Relaxed crystal structures

CsSc3Te4 (P-3m1), relaxed in r2SCAN:
{"group": "P-3m1", "cell": {"a": 4.285, "c": 15.625}, "sites": [["Cs", "1a", 0, 0, 0], ["Sc", "1b", 0, 0, 0.5], ["Sc", "2c", 0, 0, 0.285], ["Te", "2d", "1/3", "2/3", 0.1841], ["Te", "2d", "2/3", "1/3", 0.3942]]}

CsSc3Te4 (P-3m1), relaxed in PBEsol:
{"group": "P-3m1", "cell": {"a": 4.2, "c": 15.483}, "sites": [["Cs", "1a", 0, 0, 0], ["Sc", "1b", 0, 0, 0.5], ["Sc", "2c", 0, 0, 0.284], ["Te", "2d", "1/3", "2/3", 0.182], ["Te", "2d", "2/3", "1/3", 0.3935]]}

Cs2Sc9Te12 (P-31m), relaxed in r2SCAN:
{"group": "P-31m", "cell": {"a": 7.328, "c": 15.905}, "sites": [["Cs", "2c", "1/3", "2/3", 0], ["Sc", "1b", 0, 0, 0.5], ["Sc", "2d", "1/3", "2/3", 0.5], ["Sc", "2e", 0, 0, 0.2833], ["Sc", "4h", "1/3", "2/3", 0.284], ["Te", "6k", 0.332, 0, 0.1857], ["Te", "6k", 0.6668, 0, 0.3944]]}

CsSc6Te8 (P2/m), relaxed in r2SCAN:
{"group": "P2/m", "cell": {"a": 7.254, "b": 4.224, "c": 16.075, "beta": 89.58}, "sites": [["Cs", "1a", 0, 0, 0], ["Sc", "1c", 0, 0, 0.5], ["Sc", "1h", 0.5, 0.5, 0.5], ["Sc", "2m", 0.0058, 0, 0.2837], ["Sc", "2n", 0.5007, 0.5, 0.2821], ["Te", "2m", 0.3395, 0, 0.1859], ["Te", "2n", 0.8382, 0.5, 0.1875], ["Te", "2m", 0.6672, 0, 0.3943], ["Te", "2n", 0.1677, 0.5, 0.395]]}

CsSc8Te10 (Pmm2), relaxed in r2SCAN:
{"group": "Pmm2", "cell": {"a": 4.209, "b": 19.432, "c": 7.235}, "sites": [["Cs", "1a", 0, 0, 0.6734], ["Sc", "2g", 0, 0.2323, 0.0012], ["Sc", "2h", 0.5, 0.231, 0.4975], ["Sc", "2g", 0, 0.412, -0.0004], ["Sc", "2h", 0.5, 0.412, 0.5003], ["Te", "2g", 0, 0.1517, 0.3317], ["Te", "2h", 0.5, 0.1528, 0.8358], ["Te", "2g", 0, 0.3249, 0.6658], ["Te", "2h", 0.5, 0.3254, 0.1661], ["Te", "1b", 0, 0.5, 0.3344], ["Te", "1d", 0.5, 0.5, 0.8342]]}

CsSc6Te8 (Pmma), relaxed in r2SCAN:
{"group": "Pmma", "cell": {"a": 32.149, "b": 4.199, "c": 7.192}, "sites": [["Cs", "2e", 0.25, 0, 0.3439], ["Sc", "2a", 0, 0, 0], ["Sc", "2d", 0, 0.5, 0.5], ["Sc", "4i", 0.1082, 0, 0.6705], ["Sc", "4j", 0.1092, 0.5, 0.1672], ["Te", "4i", 0.0532, 0, 0.3341], ["Te", "4j", 0.0529, 0.5, 0.8348], ["Te", "4i", 0.1581, 0, 0.0011], ["Te", "4j", 0.1575, 0.5, 0.5057]]}

Rb2Sc9Te12 (P-31m), relaxed in r2SCAN:
{"group": "P-31m", "cell": {"a": 7.318, "c": 15.508}, "sites": [["Rb", "2c", "1/3", "2/3", 0], ["Sc", "1b", 0, 0, 0.5], ["Sc", "2d", "1/3", "2/3", 0.5], ["Sc", "2e", 0, 0, 0.2772], ["Sc", "4h", "1/3", "2/3", 0.2784], ["Te", "6k", 0.3323, 0, 0.1772], ["Te", "6k", 0.667, 0, 0.3916]]}

CsSc6Te8 (P-3), relaxed in r2SCAN:
{"group": "P-3", "cell": {"a": 11.227, "c": 4.21}, "sites": [["Cs", "1a", 0, 0, 0], ["Sc", "6g", 0.1384, 0.488, 0.2484], ["Te", "2d", "1/3", "2/3", 0.749], ["Te", "6g", 0.0444, 0.6896, 0.2525]]}

CsSc10Te12 (P2/m), relaxed in r2SCAN:
{"group": "P2/m", "cell": {"a": 7.235, "b": 4.203, "c": 22.945, "beta": 89.66}, "sites": [["Cs", "1a", 0, 0, 0], ["Sc", "1c", 0, 0, 0.5], ["Sc", "1h", 0.5, 0.5, 0.5], ["Sc", "2m", 0.0082, 0, 0.1989], ["Sc", "2n", 0.5021, 0.5, 0.1978], ["Sc", "2m", 0.0019, 0, 0.3508], ["Sc", "2n", 0.5037, 0.5, 0.3508], ["Te", "2m", 0.3414, 0, 0.1302], ["Te", "2n", 0.8397, 0.5, 0.1316], ["Te", "2m", 0.67, 0, 0.2772], ["Te", "2n", 0.1705, 0.5, 0.2779], ["Te", "2m", 0.3354, 0, 0.4258], ["Te", "2n", 0.8353, 0.5, 0.426]]}

CsSc10Te12 (P-3), relaxed in r2SCAN:
{"group": "P-3", "cell": {"a": 7.295, "c": 42.662}, "sites": [["Cs", "1a", 0, 0, 0], ["Cs", "2d", "1/3", "2/3", 0.0002], ["Sc", "2c", 0, 0, 0.1055], ["Sc", "2d", "1/3", "2/3", 0.1053], ["Sc", "2d", "1/3", "2/3", 0.8945], ["Sc", "2c", 0, 0, 0.1858], ["Sc", "2d", "1/3", "2/3", 0.1856], ["Sc", "2d", "1/3", "2/3", 0.8141], ["Sc", "2c", 0, 0, 0.2639], ["Sc", "2d", "1/3", "2/3", 0.7364], ["Sc", "2c", 0, 0, 0.3418], ["Sc", "2d", "1/3", "2/3", 0.3423], ["Sc", "2d", "1/3", "2/3", 0.6578], ["Sc", "2c", 0, 0, 0.4217], ["Sc", "2d", "1/3", "2/3", 0.4222], ["Sc", "2d", "1/3", "2/3", 0.5782], ["Sc", "2d", "1/3", "2/3", 0.4999], ["Te", "6g", 0.3335, 0.0005, 0.0677], ["Te", "6g", 0.6657, -0.001, 0.1461], ["Te", "6g", 0.3331, -0.0037, 0.2252], ["Te", "6g", 0.6631, -0.0028, 0.303], ["Te", "6g", 0.3314, -0.0019, 0.382], ["Te", "6g", 0.6705, 0.0008, 0.4611]]}

CsSc10Te12 (P21/m), relaxed in r2SCAN:
{"group": "P2_1/m", "cell": {"a": 7.257, "b": 8.378, "c": 23.058, "beta": 84.05}, "sites": [["Cs", "2e", 0.315, 0.25, 0.0014], ["Sc", "2c", 0, 0, 0.5], ["Sc", "2e", 0.5001, 0.25, 0.5], ["Sc", "4f", 0.0984, 0.0007, 0.198], ["Sc", "2e", 0.5985, 0.25, 0.1984], ["Sc", "2e", 0.6017, 0.75, 0.1988], ["Sc", "4f", 0.0494, -0.0002, 0.351], ["Sc", "2e", 0.5486, 0.25, 0.351], ["Sc", "2e", 0.5488, 0.75, 0.3509], ["Te", "4f", 0.4553, -0.0009, 0.1308], ["Te", "2e", 0.9509, 0.25, 0.131], ["Te", "2e", 0.9577, 0.75, 0.131], ["Te", "4f", 0.7399, 0.0001, 0.2777], ["Te", "2e", 0.2398, 0.25, 0.2775], ["Te", "2e", 0.2402, 0.75, 0.2774], ["Te", "4f", 0.3577, 0, 0.426], ["Te", "2e", 0.8577, 0.25, 0.4259], ["Te", "2e", 0.8577, 0.75, 0.4259]]}

CsSc8Te10 (Pmm2), no spin, relaxed in r2SCAN:
{"group": "Pmm2", "cell": {"a": 8.377, "b": 19.535, "c": 7.262}, "sites": [["Cs", "1a", 0, 0, 0.6496], ["Cs", "1c", 0.5, 0, 0.0183], ["Sc", "2g", 0, 0.2331, -0.0003], ["Sc", "2h", 0.5, 0.2336, 0.0021], ["Sc", "4i", 0.2492, 0.2326, 0.499], ["Sc", "2g", 0, 0.4125, 0], ["Sc", "2h", 0.5, 0.4123, 0], ["Sc", "4i", 0.2501, 0.4125, 0.5], ["Te", "2g", 0, 0.1537, 0.3297], ["Te", "2h", 0.5, 0.1541, 0.3362], ["Te", "4i", 0.2505, 0.1537, 0.8335], ["Te", "2g", 0, 0.3259, 0.6667], ["Te", "2h", 0.5, 0.3258, 0.6669], ["Te", "4i", 0.2499, 0.326, 0.1668], ["Te", "1b", 0, 0.5, 0.3335], ["Te", "1d", 0.5, 0.5, 0.3332], ["Te", "2f", 0.2501, 0.5, 0.8331]]}

CsSc8Te10 (Pmm2), relaxed in r2SCAN:
{"group": "Pmm2", "cell": {"a": 8.376, "b": 19.533, "c": 7.262}, "sites": [["Cs", "1a", 0, 0, 0.6499], ["Cs", "1c", 0.5, 0, 0.0191], ["Sc", "2g", 0, 0.2331, -0.0003], ["Sc", "2h", 0.5, 0.2336, 0.0023], ["Sc", "4i", 0.2491, 0.2327, 0.499], ["Sc", "2g", 0, 0.4125, -0.0001], ["Sc", "2h", 0.5, 0.4124, 0], ["Sc", "4i", 0.2502, 0.4125, 0.5002], ["Te", "2g", 0, 0.1538, 0.3297], ["Te", "2h", 0.5, 0.1541, 0.3363], ["Te", "4i", 0.2505, 0.1537, 0.8335], ["Te", "2g", 0, 0.3259, 0.6668], ["Te", "2h", 0.5, 0.3257, 0.667], ["Te", "4i", 0.2499, 0.3261, 0.1668], ["Te", "1b", 0, 0.5, 0.3334], ["Te", "1d", 0.5, 0.5, 0.3332], ["Te", "2f", 0.25, 0.5, 0.8331]]}

CsSc8Te10 (P-3), relaxed in r2SCAN:
{"group": "P-3", "cell": {"a": 7.29, "c": 35.987}, "sites": [["Cs", "1a", 0, 0, 0], ["Cs", "2d", "1/3", "2/3", 0.0002], ["Sc", "2c", 0, 0, 0.1251], ["Sc", "2d", "1/3", "2/3", 0.1251], ["Sc", "2d", "1/3", "2/3", 0.8749], ["Sc", "2c", 0, 0, 0.2207], ["Sc", "2d", "1/3", "2/3", 0.2199], ["Sc", "2d", "1/3", "2/3", 0.7795], ["Sc", "2c", 0, 0, 0.3129], ["Sc", "2d", "1/3", "2/3", 0.6865], ["Sc", "2c", 0, 0, 0.4064], ["Sc", "2d", "1/3", "2/3", 0.407], ["Sc", "2d", "1/3", "2/3", 0.5931], ["Sc", "2d", "1/3", "2/3", 0.5006], ["Te", "6g", 0.3334, 0.0005, 0.0803], ["Te", "6g", 0.6663, -0.0006, 0.1733], ["Te", "6g", 0.334, -0.0031, 0.2671], ["Te", "6g", 0.6652, -0.0026, 0.3596], ["Te", "6g", 0.3301, -0.0018, 0.4537]]}
